Relaxed structures from a DFT study of these cases:
- tetraisopropoxohafnium adsorbed on a full inhibitor layer of butanethiol (bound by BuSH → C4H9S* + ½ H2; 5.7 per nm²) on bare Ru(0001)
- the reaction Hf(OiPr)4 → C12H27HfO4* + H* (by C-H scission; Hf(OiPr)4 = tetraisopropoxohafnium) at a full inhibitor layer of butanethiol (bound by BuSH → C4H9S* + ½ H2; 5.7 per nm²) on bare Ru(0001)
- the reaction [C4H9S]* + Hf(OiPr)4 → OiPr* + [C4H9S]Hf(OiPr)3 (Hf(OiPr)4 = tetraisopropoxohafnium) at a full inhibitor layer of butanethiol (bound by BuSH → C4H9S* + ½ H2; 5.7 per nm²) on bare Ru(0001)
- the reaction Hf(OiPr)4 → Hf(OiPr)3* + OiPr* (Hf(OiPr)4 = tetraisopropoxohafnium) at a full inhibitor layer of butanethiol (bound by BuSH → C4H9S* + ½ H2; 5.7 per nm²) on bare Ru(0001)
- tetraisopropoxohafnium adsorbed on a full inhibitor layer of butanethiol (bound by BuSH → C4H9S* + ½ H2; 5.7 per nm²), less one molecule per cell, on bare Ru(0001)
- the reaction Hf(OiPr)4 → C12H27HfO4* + H* (by C-H scission; Hf(OiPr)4 = tetraisopropoxohafnium) at a full inhibitor layer of butanethiol (bound by BuSH → C4H9S* + ½ H2; 5.7 per nm²), less one molecule per cell, on bare Ru(0001)
- the reaction Hf(OiPr)4 → Hf(OiPr)3* + OiPr* (Hf(OiPr)4 = tetraisopropoxohafnium) at a full inhibitor layer of butanethiol (bound by BuSH → C4H9S* + ½ H2; 5.7 per nm²), less one molecule per cell, on bare Ru(0001)
- the reaction [C4H9S]* + Hf(OiPr)4 → OiPr* + [C4H9S]Hf(OiPr)3 (Hf(OiPr)4 = tetraisopropoxohafnium) at a full inhibitor layer of butanethiol (bound by BuSH → C4H9S* + ½ H2; 5.7 per nm²), less one molecule per cell, on bare Ru(0001)

They can include metastable forms and reference structures, such as a clean host or a free molecule. Learned potentials proposed many of the starting structures, and made any amorphous part.

A slab (C44H100HfO4Ru100S8), relaxed in r2SCAN+rVV10 with the first 50 atoms held:
257
Lattice="13.485 0 0 -6.7425 11.6784 0 0 0 32.5" pbc="T T F"
Ru 0 1.557 6
Ru 2.697 1.557 6
Ru 5.394 1.557 6
Ru 8.091 1.557 6
Ru 10.788 1.557 6
Ru -1.349 3.893 6
Ru 1.348 3.893 6
Ru 4.045 3.893 6
Ru 6.742 3.893 6
Ru 9.439 3.893 6
Ru -2.697 6.229 6
Ru 0 6.229 6
Ru 2.697 6.229 6
Ru 5.394 6.229 6
Ru 8.091 6.229 6
Ru -4.046 8.564 6
Ru -1.349 8.564 6
Ru 1.348 8.564 6
Ru 4.045 8.564 6
Ru 6.742 8.564 6
Ru -5.394 10.9 6
Ru -2.697 10.9 6
Ru 0 10.9 6
Ru 2.697 10.9 6
Ru 5.394 10.9 6
Ru 1.348 0.779 8.126
Ru 4.045 0.779 8.126
Ru 6.742 0.779 8.126
Ru 9.439 0.779 8.126
Ru 12.136 0.779 8.126
Ru 0 3.114 8.126
Ru 2.697 3.114 8.126
Ru 5.394 3.114 8.126
Ru 8.091 3.114 8.126
Ru 10.788 3.114 8.126
Ru -1.349 5.45 8.126
Ru 1.348 5.45 8.126
Ru 4.045 5.45 8.126
Ru 6.742 5.45 8.126
Ru 9.439 5.45 8.126
Ru -2.697 7.786 8.126
Ru 0 7.786 8.126
Ru 2.697 7.786 8.126
Ru 5.394 7.786 8.126
Ru 8.091 7.786 8.126
Ru -4.046 10.121 8.126
Ru -1.349 10.121 8.126
Ru 1.348 10.121 8.126
Ru 4.045 10.121 8.126
Ru 6.742 10.121 8.126
Ru 5.387 1.559 10.236
Ru 8.094 1.557 10.216
Ru 10.789 1.559 10.234
Ru 1.357 3.885 10.243
Ru 6.737 3.897 10.25
Ru -2.707 6.244 10.228
Ru -0.008 6.23 10.228
Ru 5.399 6.234 10.245
Ru 8.092 6.229 10.247
Ru -4.047 8.578 10.234
Ru -1.349 8.557 10.247
Ru 1.35 8.558 10.25
Ru 4.047 8.561 10.223
Ru 0.007 10.901 10.229
Ru 2.698 10.906 10.229
Ru 5.405 10.899 10.244
Ru 0.027 1.541 10.267
Ru 2.677 1.548 10.285
Ru -1.36 3.896 10.253
Ru 4.039 3.894 10.263
Ru 9.439 3.897 10.253
Ru 2.698 6.233 10.263
Ru 6.742 8.566 10.256
Ru -5.384 10.91 10.268
Ru -2.711 10.908 10.264
Ru 12.135 0.747 12.309
Ru 4.05 0.765 12.328
Ru 6.774 0.785 12.259
Ru 9.429 0.764 12.293
Ru 5.426 3.117 12.312
Ru 10.786 3.115 12.31
Ru -0.001 3.161 12.294
Ru 2.707 3.151 12.341
Ru 8.091 3.156 12.311
Ru 4.044 5.43 12.333
Ru 9.423 5.418 12.323
Ru -1.36 5.462 12.298
Ru 1.334 5.475 12.3
Ru 6.74 5.478 12.277
Ru -2.684 7.761 12.308
Ru 0.008 7.827 12.318
Ru 2.683 7.766 12.316
Ru 5.434 7.769 12.332
Ru 8.064 7.769 12.326
Ru -1.348 10.117 12.294
Ru 1.337 10.13 12.309
Ru 4.051 10.122 12.3
Ru 6.713 10.14 12.307
Ru -4.024 10.12 12.39
Ru 1.304 0.868 12.536
H -5.365 10.967 13.359
S 5.527 1.425 14.027
S 10.753 1.445 14.039
S -4.034 8.48 14.02
S 4.05 8.55 13.975
S -0.192 4.673 14.092
S 0.094 9.331 14.113
S 3.639 4.2 14.289
S 8.738 4.307 14.298
C 0.949 1.442 14.673
H -0.133 1.555 14.749
H 1.4 2.428 14.804
H 7.27 6.15 14.948
H -3.416 11.672 15.113
H 6.047 9.882 15.23
H 6.55 4.573 15.318
H 6.916 0.125 15.448
H -1.912 3.687 15.379
C 7.476 5.155 15.36
H 2.155 5.805 15.38
H 1.562 8 15.42
H 9.163 0.579 15.588
H 3.964 11.386 15.633
C 10.246 0.696 15.66
C 6.097 0.809 15.667
C -0.981 4.175 15.676
C 2.622 4.865 15.681
C 0.628 8.506 15.68
H -5.76 11.252 15.732
C 1.4 0.582 15.838
C -4.305 8.654 15.828
C 4.321 8.743 15.772
H 3.298 1.554 15.94
H 1.835 4.129 15.865
H -0.133 7.747 15.869
H 6.393 8.292 15.859
H -5.035 9.459 15.905
C 2.9 0.532 15.962
C 5.757 9.168 16.013
H 5.263 0.233 16.069
H -0.317 3.433 16.13
H -1.9 6.059 16.086
H 3.59 9.48 16.114
H 8.707 7.725 16.155
H 4.084 7.782 16.233
H -2.523 9.799 16.172
H 7.503 2.285 16.339
H 5.824 2.774 16.503
C 6.505 1.922 16.609
C -1.244 5.344 16.597
H -2.382 8.114 16.632
C -3.065 8.969 16.636
H 1.528 10.22 16.629
H 4.213 5.834 16.745
H 10.218 2.491 16.814
C 8.03 5.234 16.775
H 8.965 5.809 16.77
H -0.303 5.861 16.819
H 3.209 0.059 16.897
C 10.653 1.489 16.879
H 11.742 1.608 16.906
C 3.491 5.027 16.913
C 0.787 9.444 16.86
O 0.875 1.097 17.097
H 4.089 4.12 17.065
H 8.304 4.229 17.112
H -0.157 9.961 17.052
H 5.675 10.849 17.348
H 6.701 6.811 17.373
C 5.974 9.797 17.388
H 7.045 9.81 17.616
H 10.666 4.362 17.673
H 6.143 5.211 17.784
C 7.036 5.842 17.757
C -1.876 4.867 17.9
H 1.831 5.971 17.908
H 2.156 8.152 17.889
C 6.468 1.42 18.049
H 6.991 0.46 18.115
H 9.078 0.696 18.097
C 1.217 8.672 18.105
C -3.459 9.322 18.069
H -4.179 10.148 18.052
C 10.165 0.804 18.153
C 2.661 5.306 18.167
H 3.826 11.466 18.197
H 5.423 1.212 18.302
H -1.219 4.115 18.349
H 0.48 7.883 18.302
H 4.158 9.067 18.329
H -2.826 6.729 18.442
H 2.194 4.376 18.508
H -3.997 8.479 18.517
C 5.233 9.106 18.518
H -1.787 10.604 18.544
H 5.581 8.082 18.662
H 8.11 2.616 18.784
C -2.138 6.002 18.875
H -1.529 8.903 18.95
C -2.27 9.704 18.932
Hf 1.079 1.177 19.033
C 7.071 2.401 19.039
H 6.53 3.348 19.031
H 3.819 6.932 18.992
H -1.216 6.531 19.127
C 7.594 6.011 19.163
H 8.399 6.748 19.185
H 2.157 10.297 19.19
C 3.482 5.937 19.282
C 1.388 9.538 19.345
C 10.55 1.548 19.423
H 10.225 2.591 19.39
H 5.384 9.655 19.442
H 4.288 3.109 19.493
H 8.001 5.071 19.542
H 4.373 5.346 19.507
H 11.632 1.544 19.563
H 0.459 10.055 19.6
O 2.882 0.934 19.674
O 0.41 2.845 19.751
H -2.582 5.646 19.808
H 6.821 6.343 19.862
H -2.567 9.913 19.962
O 6.855 11.453 19.985
H 7.053 2.013 20.061
H 0.541 5.434 20.053
H 2.91 6.036 20.206
H 1.685 8.936 20.206
H 4.823 0.806 20.265
H 10.103 1.084 20.306
H -1.275 3.745 20.449
C 4.087 2.808 20.521
H 7.324 8.862 20.493
C 3.899 1.305 20.585
H -4.673 9.805 20.651
H 3.171 3.308 20.846
C -0.245 3.561 20.779
C 0.444 4.895 20.996
H 4.915 3.144 21.149
C 7.853 9.583 21.12
C 7.037 10.857 21.265
H 1.443 4.741 21.41
H 5.123 9.839 21.404
H -0.127 5.513 21.693
H -0.786 1.787 21.879
C 5.693 10.603 21.934
H -5.886 11.555 21.903
C 3.562 0.829 21.988
H -3.358 11.431 22
H 5.095 11.514 21.962
C -0.292 2.741 22.057
H 8.04 9.126 22.094
H 2.665 1.333 22.356
H 0.722 2.55 22.418
H 4.383 1.052 22.673
H -0.838 3.274 22.839
H 5.847 10.261 22.96

A slab (C44H100HfO4Ru100S8), relaxed in r2SCAN+rVV10 with the first 50 atoms held:
257
Lattice="13.485 0 0 -6.7425 11.6784 0 0 0 32.5" pbc="T T F"
Ru 0 1.557 6
Ru 2.697 1.557 6
Ru 5.394 1.557 6
Ru 8.091 1.557 6
Ru 10.788 1.557 6
Ru -1.349 3.893 6
Ru 1.348 3.893 6
Ru 4.045 3.893 6
Ru 6.742 3.893 6
Ru 9.439 3.893 6
Ru -2.697 6.229 6
Ru 0 6.229 6
Ru 2.697 6.229 6
Ru 5.394 6.229 6
Ru 8.091 6.229 6
Ru -4.046 8.564 6
Ru -1.349 8.564 6
Ru 1.348 8.564 6
Ru 4.045 8.564 6
Ru 6.742 8.564 6
Ru -5.394 10.9 6
Ru -2.697 10.9 6
Ru 0 10.9 6
Ru 2.697 10.9 6
Ru 5.394 10.9 6
Ru 1.348 0.779 8.126
Ru 4.045 0.779 8.126
Ru 6.742 0.779 8.126
Ru 9.439 0.779 8.126
Ru 12.136 0.779 8.126
Ru 0 3.114 8.126
Ru 2.697 3.114 8.126
Ru 5.394 3.114 8.126
Ru 8.091 3.114 8.126
Ru 10.788 3.114 8.126
Ru -1.349 5.45 8.126
Ru 1.348 5.45 8.126
Ru 4.045 5.45 8.126
Ru 6.742 5.45 8.126
Ru 9.439 5.45 8.126
Ru -2.697 7.786 8.126
Ru 0 7.786 8.126
Ru 2.697 7.786 8.126
Ru 5.394 7.786 8.126
Ru 8.091 7.786 8.126
Ru -4.046 10.121 8.126
Ru -1.349 10.121 8.126
Ru 1.348 10.121 8.126
Ru 4.045 10.121 8.126
Ru 6.742 10.121 8.126
Ru 5.388 1.554 10.229
Ru 8.092 1.555 10.226
Ru 10.79 1.554 10.236
Ru -1.362 3.893 10.249
Ru 1.36 3.881 10.247
Ru 6.736 3.897 10.248
Ru -2.703 6.243 10.234
Ru -0.009 6.227 10.229
Ru 5.403 6.237 10.24
Ru 8.092 6.226 10.244
Ru -4.049 8.574 10.228
Ru -1.356 8.552 10.249
Ru 1.347 8.557 10.248
Ru 4.046 8.56 10.223
Ru 0.005 10.904 10.233
Ru 2.698 10.906 10.234
Ru 5.402 10.898 10.24
Ru 0.028 1.543 10.256
Ru 2.682 1.557 10.283
Ru 4.039 3.89 10.259
Ru 9.441 3.896 10.254
Ru 2.693 6.233 10.257
Ru 6.737 8.569 10.261
Ru -5.379 10.921 10.286
Ru -2.709 10.909 10.266
Ru 9.413 0.749 12.31
Ru 6.773 0.783 12.277
Ru 12.13 0.759 12.297
Ru 0.007 3.146 12.3
Ru 5.419 3.123 12.307
Ru 10.792 3.099 12.308
Ru 8.09 3.157 12.307
Ru -1.353 5.447 12.304
Ru 4.047 5.434 12.312
Ru 9.423 5.418 12.325
Ru 1.332 5.472 12.297
Ru 6.74 5.474 12.275
Ru -2.697 7.759 12.321
Ru 0 7.819 12.315
Ru 2.677 7.765 12.313
Ru 5.423 7.763 12.335
Ru 8.057 7.768 12.317
Ru -1.343 10.103 12.294
Ru 1.334 10.121 12.309
Ru 4.046 10.123 12.296
Ru 6.73 10.143 12.29
Ru 4.062 0.775 12.356
Ru 2.701 3.17 12.357
Ru -4.045 10.112 12.372
Ru 1.291 0.795 12.514
H 2.729 0.003 13.363
S 5.502 1.449 14.018
S 10.758 1.422 14.036
S -4.096 8.506 14.018
S 4.028 8.562 13.969
S -0.205 4.609 14.101
S 0.064 9.338 14.099
S 3.626 4.319 14.295
S 8.751 4.288 14.286
C 0.735 0.729 14.682
H 6.765 11.572 14.712
H 0.158 1.644 14.839
H 7.298 6.121 14.988
H 3.15 2.043 15.338
H -1.951 3.585 15.349
H 6.568 4.539 15.322
H 2.355 6.129 15.304
C 7.498 5.114 15.371
H 1.427 7.951 15.443
H 6.071 9.69 15.466
C 2.618 5.12 15.625
H 4.234 11.38 15.642
H 6.481 0.061 15.667
C 5.71 0.829 15.733
C 11.007 0.787 15.746
C -1.045 4.111 15.658
H 1.693 4.549 15.692
C 0.519 8.509 15.682
H -4.42 11.366 15.716
C -4.376 8.646 15.826
C 4.209 8.685 15.781
C 1.671 0.557 15.875
H -0.283 7.796 15.875
H 6.209 7.993 15.855
H -5.158 9.4 15.932
H 4.76 0.362 16.002
H 12.031 1.066 16.005
H -2.078 5.946 16.015
H 8.709 7.682 16.148
C 5.667 8.907 16.119
H 3.561 9.505 16.106
H -2.643 9.881 16.13
C 2.507 1.776 16.176
H -0.373 3.408 16.163
H 3.824 7.753 16.197
H 7.078 2.323 16.427
H 1.84 2.619 16.373
H 5.388 2.783 16.546
C -1.368 5.294 16.539
H 9.872 2.38 16.64
H -2.412 8.199 16.574
C -3.133 9.023 16.604
H 1.475 10.218 16.565
H 9.047 0.831 16.653
C 6.082 1.947 16.682
H -0.459 5.879 16.72
C 10.027 1.305 16.782
C 8.068 5.148 16.782
H 9.022 5.69 16.775
C 0.726 9.463 16.838
H 3.93 4.172 17.047
C 3.358 5.102 16.954
H 4.099 5.907 16.979
H -0.201 10.003 17.046
O 0.901 0.29 17.086
H 3.125 1.614 17.068
H 8.31 4.127 17.099
H 6.853 6.784 17.42
C 5.879 9.296 17.576
H 10.637 4.252 17.697
H 5.648 10.357 17.687
H 6.174 5.214 17.772
C 7.109 5.783 17.776
H 6.941 9.201 17.824
C -1.928 4.819 17.872
H 1.598 5.91 17.915
H 2.078 8.142 17.855
C -3.507 9.355 18.046
H -4.182 10.217 18.029
C 6.04 1.472 18.128
C 2.406 5.208 18.149
C 1.176 8.717 18.09
C 10.584 1.04 18.181
H 6.735 0.632 18.255
H 5.039 1.075 18.334
H 11.567 1.524 18.253
H -1.212 4.118 18.307
H 1.919 4.236 18.298
H 4.02 11.644 18.308
H -2.906 6.674 18.395
H 5.131 7.424 18.386
H 0.414 7.976 18.359
H -4.088 8.527 18.469
H 3.985 8.757 18.478
C 5.042 8.496 18.556
H -1.781 10.541 18.575
C -2.201 5.964 18.832
H 7.338 3.023 18.87
H -1.607 8.821 18.935
C -2.311 9.656 18.93
Hf 0.879 0.618 19.021
H 2.212 10.375 19.023
C 6.372 2.582 19.109
H 5.627 3.379 19.061
H -1.283 6.511 19.057
H 9.562 2.629 19.241
C 7.654 5.882 19.194
H 8.708 1.085 19.27
C 9.697 1.545 19.307
H 8.462 6.613 19.257
C 1.442 9.639 19.27
C 3.108 5.656 19.426
H 3.338 6.72 19.39
O 0.142 2.341 19.541
H 8.052 4.926 19.54
H 4.054 5.126 19.565
H 5.351 8.703 19.577
H 0.539 10.186 19.554
O 2.614 0.525 19.848
H -2.622 5.617 19.778
H 0.188 4.928 19.939
H 6.874 6.19 19.895
H 3.508 2.955 19.966
H -2.615 9.849 19.96
O 6.615 10.958 20.025
H 6.416 2.224 20.14
H -1.619 3.187 20.119
H 1.786 9.082 20.145
H 10.131 1.321 20.284
H 2.497 5.478 20.311
H 4.57 0.707 20.36
C -0.616 3.014 20.532
H 7.254 8.422 20.636
C 3.587 0.963 20.775
C 0.02 4.354 20.849
H -4.823 9.481 20.786
C 3.485 2.467 20.94
C 7.712 9.203 21.246
H 0.981 4.206 21.344
C 6.797 10.413 21.327
H 2.538 2.72 21.421
H 4.966 9.251 21.434
H 12.272 1.203 21.535
H 4.302 2.861 21.547
H -0.623 4.935 21.514
C -0.756 2.161 21.779
H 4.782 10.934 21.93
C 5.454 10.075 21.957
H -3.274 10.839 21.974
H -6.204 11.17 21.961
C 3.427 0.242 22.103
H 0.227 1.975 22.222
H 7.912 8.796 22.24
H -1.377 2.663 22.525
H 2.469 0.499 22.562
H 4.224 0.538 22.789
H 5.593 9.781 22.999

A slab (C32H72Ru100S8), relaxed in r2SCAN+rVV10 with the first 50 atoms held:
212
Lattice="13.485 0 0 -6.7425 11.6784 0 0 0 27.5" pbc="T T F"
Ru 0 1.557 6
Ru 2.697 1.557 6
Ru 5.394 1.557 6
Ru 8.091 1.557 6
Ru 10.788 1.557 6
Ru -1.349 3.893 6
Ru 1.348 3.893 6
Ru 4.045 3.893 6
Ru 6.742 3.893 6
Ru 9.439 3.893 6
Ru -2.697 6.229 6
Ru 0 6.229 6
Ru 2.697 6.229 6
Ru 5.394 6.229 6
Ru 8.091 6.229 6
Ru -4.046 8.564 6
Ru -1.349 8.564 6
Ru 1.348 8.564 6
Ru 4.045 8.564 6
Ru 6.742 8.564 6
Ru -5.394 10.9 6
Ru -2.697 10.9 6
Ru 0 10.9 6
Ru 2.697 10.9 6
Ru 5.394 10.9 6
Ru 1.348 0.779 8.126
Ru 4.045 0.779 8.126
Ru 6.742 0.779 8.126
Ru 9.439 0.779 8.126
Ru 12.136 0.779 8.126
Ru 0 3.114 8.126
Ru 2.697 3.114 8.126
Ru 5.394 3.114 8.126
Ru 8.091 3.114 8.126
Ru 10.788 3.114 8.126
Ru -1.349 5.45 8.126
Ru 1.348 5.45 8.126
Ru 4.045 5.45 8.126
Ru 6.742 5.45 8.126
Ru 9.439 5.45 8.126
Ru -2.697 7.786 8.126
Ru 0 7.786 8.126
Ru 2.697 7.786 8.126
Ru 5.394 7.786 8.126
Ru 8.091 7.786 8.126
Ru -4.046 10.121 8.126
Ru -1.349 10.121 8.126
Ru 1.348 10.121 8.126
Ru 4.045 10.121 8.126
Ru 6.742 10.121 8.126
Ru 0.012 1.547 10.243
Ru 5.388 1.557 10.238
Ru 8.093 1.555 10.245
Ru 10.79 1.558 10.232
Ru -1.36 3.888 10.248
Ru 6.737 3.9 10.249
Ru -2.705 6.243 10.229
Ru -0.005 6.227 10.232
Ru 8.092 6.229 10.248
Ru -4.048 8.574 10.232
Ru 4.049 8.561 10.233
Ru 0.006 10.906 10.245
Ru 2.703 10.908 10.243
Ru 2.684 1.561 10.26
Ru 1.357 3.886 10.254
Ru 4.041 3.892 10.26
Ru 9.444 3.894 10.256
Ru 2.697 6.23 10.271
Ru 5.399 6.233 10.251
Ru -1.355 8.554 10.256
Ru 1.352 8.557 10.256
Ru 6.74 8.563 10.258
Ru -5.388 10.908 10.258
Ru -2.704 10.906 10.251
Ru 5.397 10.899 10.251
Ru 9.424 0.75 12.322
Ru 12.184 0.748 12.333
Ru 1.341 0.775 12.309
Ru 4.012 0.766 12.328
Ru 6.784 0.775 12.306
Ru 0.012 3.126 12.318
Ru 5.415 3.11 12.315
Ru 10.796 3.102 12.319
Ru 8.085 3.163 12.315
Ru 4.044 5.417 12.337
Ru 9.427 5.425 12.319
Ru -1.358 5.452 12.296
Ru 1.331 5.469 12.308
Ru 6.744 5.472 12.282
Ru -2.693 7.761 12.321
Ru 0.002 7.814 12.325
Ru 2.691 7.766 12.33
Ru 5.427 7.765 12.344
Ru 8.066 7.781 12.324
Ru -1.355 10.118 12.3
Ru 1.335 10.12 12.316
Ru 4.053 10.117 12.313
Ru -4.057 10.167 12.342
Ru 6.752 10.163 12.291
Ru 2.696 3.138 12.365
S 5.418 1.483 13.995
S 10.804 1.468 14.013
S -4.075 8.589 14.008
S 4.058 8.567 14.013
S -0.2 4.623 14.081
S 0.054 9.331 14.087
S 3.593 4.239 14.324
S 8.703 4.362 14.283
H 7.369 6.299 14.942
H 6.548 4.78 15.345
H 2.263 6.035 15.293
H -1.973 3.804 15.43
C 7.511 5.297 15.36
H 6.019 9.985 15.38
C 2.563 5.041 15.632
H 1.488 8.169 15.565
C -1.003 4.232 15.692
H 1.666 4.429 15.725
C 0.567 8.73 15.747
C 11.116 1.015 15.772
C 5.119 1.282 15.795
C -4.376 8.896 15.796
C 4.259 8.857 15.827
H -5.15 9.665 15.803
H 4.35 11.603 15.778
H 4.039 1.409 15.916
H 6.313 8.356 15.93
H 5.38 0.24 15.997
H 12.144 1.335 15.964
H -1.805 6.173 16.085
H -0.208 8.028 16.061
C 5.696 9.239 16.119
H 3.543 9.643 16.082
H -2.693 10.195 16.05
H -0.379 3.464 16.161
H 8.698 7.97 16.204
H 3.963 7.932 16.329
H 6.964 2.21 16.415
H 1.484 10.57 16.377
H 9.998 2.685 16.539
H 5.558 3.263 16.451
H 9.154 1.155 16.638
C -1.142 5.45 16.578
H -2.404 8.541 16.569
C -3.151 9.343 16.563
C 5.897 2.246 16.665
H 9.121 5.798 16.686
H -0.167 5.934 16.69
C 10.139 1.622 16.76
C 8.12 5.349 16.754
C 0.762 9.838 16.76
H 4.201 5.702 16.87
H -0.18 10.377 16.901
C 3.301 5.081 16.957
H 8.275 4.325 17.117
H 3.646 4.073 17.216
H 7.123 7.142 17.379
C 5.934 9.788 17.53
H 5.615 10.834 17.561
H 7.013 9.8 17.713
H -2.683 4.646 17.843
H 6.286 5.675 17.824
C 7.281 6.128 17.757
H 2.008 6.588 17.775
H 2.176 8.738 17.938
C -1.684 5.078 17.954
C -3.537 9.719 17.993
H -4.234 10.564 17.958
C 5.683 1.918 18.143
C 2.401 5.61 18.071
C 1.234 9.271 18.096
C 10.634 1.455 18.196
H 1.529 4.952 18.163
H 4.621 1.702 18.314
H 11.634 1.897 18.279
H 10.76 0.389 18.417
H 6.222 0.994 18.38
H -1.056 4.291 18.388
H 0.517 8.515 18.436
H -4.093 8.888 18.445
H -2.34 7.074 18.477
H -1.814 10.937 18.458
H 5.49 7.964 18.631
H 4.154 9.11 18.583
C 5.241 9.027 18.653
H 2.13 11.09 18.841
H 7.164 3.306 18.89
H 5.518 3.923 18.941
C -1.734 6.269 18.899
H -1.639 9.248 18.931
C -2.346 10.077 18.867
C 6.128 3.029 19.08
H 9.606 3.159 19.052
C 7.921 6.201 19.136
H -0.73 6.667 19.073
H 8.896 6.69 19.085
H 8.708 1.647 19.171
C 9.707 2.084 19.224
C 1.421 10.328 19.171
H 3.993 6.354 19.344
C 3.103 5.722 19.417
H 0.479 10.829 19.403
H 8.078 5.205 19.556
H 5.535 9.419 19.629
H 3.423 4.741 19.777
H 7.302 6.763 19.839
H -2.161 6.002 19.868
H -2.656 10.331 19.883
H 6.049 2.729 20.127
H 1.805 9.895 20.097
H 10.079 1.943 20.241
H 2.449 6.157 20.176
